Relaxed surfaces of HoInCl6 (F222)

Miller indices refer to the conventional cell with roughly a = 7.3 Å, b = 10.8 Å, c = 23.1 Å. A slab's termination, or an adsorbate's site, needn't be the most stable one. Unless it was free, the lattice is the bulk crystal's, which may come from another functional.

A (110) slab (36 Cl, 6 Ho and 6 In atoms), relaxed in r2SCAN+rVV10:
48
Lattice="6.4829 0 0 0 22.9004 0 0 0 24.3721" pbc="T T F"
Cl 1.908 14.236 7.308
Cl 5.979 2.524 7.516
Cl 2.96 19.185 7.649
Cl 6.412 17.2 7.721
Cl 6.294 20.81 7.695
Cl 3.159 0.061 7.886
In 1.004 15.333 9.13
In 0.903 19.022 9.11
Ho 4.149 20.935 9.187
Ho 4.442 1.88 9.275
Cl 5.33 15.079 10.327
Cl 2.105 2.252 10.524
Cl 2.021 17.153 10.471
Cl 5.35 19.073 10.61
Cl 5.041 7.705 10.706
Cl 1.908 9.366 10.708
Cl 5.263 11.456 10.731
Cl 1.996 20.708 10.667
Cl 5.288 22.812 10.678
Cl 5.116 3.872 10.828
Cl 2.009 5.789 10.753
Cl 1.947 13.644 10.819
In 2.992 3.949 12.186
In 2.992 7.62 12.186
Ho 6.234 9.505 12.186
Ho 6.234 13.384 12.186
Cl 0.868 3.872 13.545
Cl 3.975 5.789 13.619
Cl 0.721 11.456 13.641
Cl 4.038 13.644 13.554
Cl 0.943 7.705 13.666
Cl 4.076 9.366 13.664
Cl 3.988 20.708 13.705
Cl 0.696 22.812 13.694
Cl 3.88 2.252 13.848
Cl 0.634 19.073 13.762
Cl 3.964 17.153 13.901
Cl 0.654 15.079 14.045
Ho 1.543 1.88 15.097
In 4.981 15.333 15.242
Ho 1.835 20.935 15.185
In 5.081 19.022 15.262
Cl 2.825 0.061 16.486
Cl 6.055 17.2 16.651
Cl 3.024 19.185 16.723
Cl 6.173 20.81 16.678
Cl 0.005 2.524 16.856
Cl 4.077 14.236 17.064

A (110) slab with CO added as an adsorbate (1 C, 36 Cl, 6 Ho, 6 In and 1 O atoms), relaxed in r2SCAN+rVV10 with the first 26 atoms held:
50
Lattice="6.4829 0 0 0 22.9004 0 0 0 24.3721" pbc="T T F"
Cl 1.908 14.236 6.058
Cl 5.979 2.524 6.266
Cl 2.96 19.185 6.399
Cl 6.294 20.81 6.445
Cl 6.412 17.2 6.471
Cl 3.159 0.061 6.636
In 1.004 15.333 7.88
In 0.903 19.022 7.86
Ho 4.149 20.935 7.937
Ho 4.442 1.88 8.025
Cl 5.33 15.079 9.077
Cl 2.021 17.153 9.221
Cl 2.105 2.252 9.274
Cl 5.35 19.073 9.36
Cl 1.996 20.708 9.417
Cl 5.288 22.812 9.428
Cl 2.009 5.789 9.503
Cl 5.041 7.705 9.456
Cl 1.908 9.366 9.458
Cl 5.263 11.456 9.481
Cl 5.116 3.872 9.578
Cl 1.947 13.644 9.569
In 2.992 3.949 10.936
In 2.992 7.62 10.936
Ho 6.234 9.505 10.936
Ho 6.234 13.384 10.936
Cl 0.882 3.937 12.332
Cl 4.042 13.679 12.3
Cl 3.983 5.789 12.377
Cl 0.946 7.707 12.421
Cl 4.077 9.363 12.417
Cl 0.713 11.454 12.398
Cl 0.767 22.875 12.434
Cl 3.851 2.199 12.52
Cl 0.655 19.13 12.517
Cl 4.013 20.779 12.466
Cl 3.981 17.208 12.637
Cl 0.66 15.096 12.782
Ho 1.537 1.964 13.918
Ho 1.849 21.007 13.932
In 4.991 15.386 13.975
In 5.097 19.078 14.008
Cl 2.783 0.118 15.314
C 2.848 3.701 15.378
Cl 6.073 17.244 15.385
Cl 6.19 20.86 15.431
Cl 6.242 2.474 15.527
Cl 3.042 19.239 15.464
Cl 4.083 14.291 15.799
O 3.314 4.485 16.029
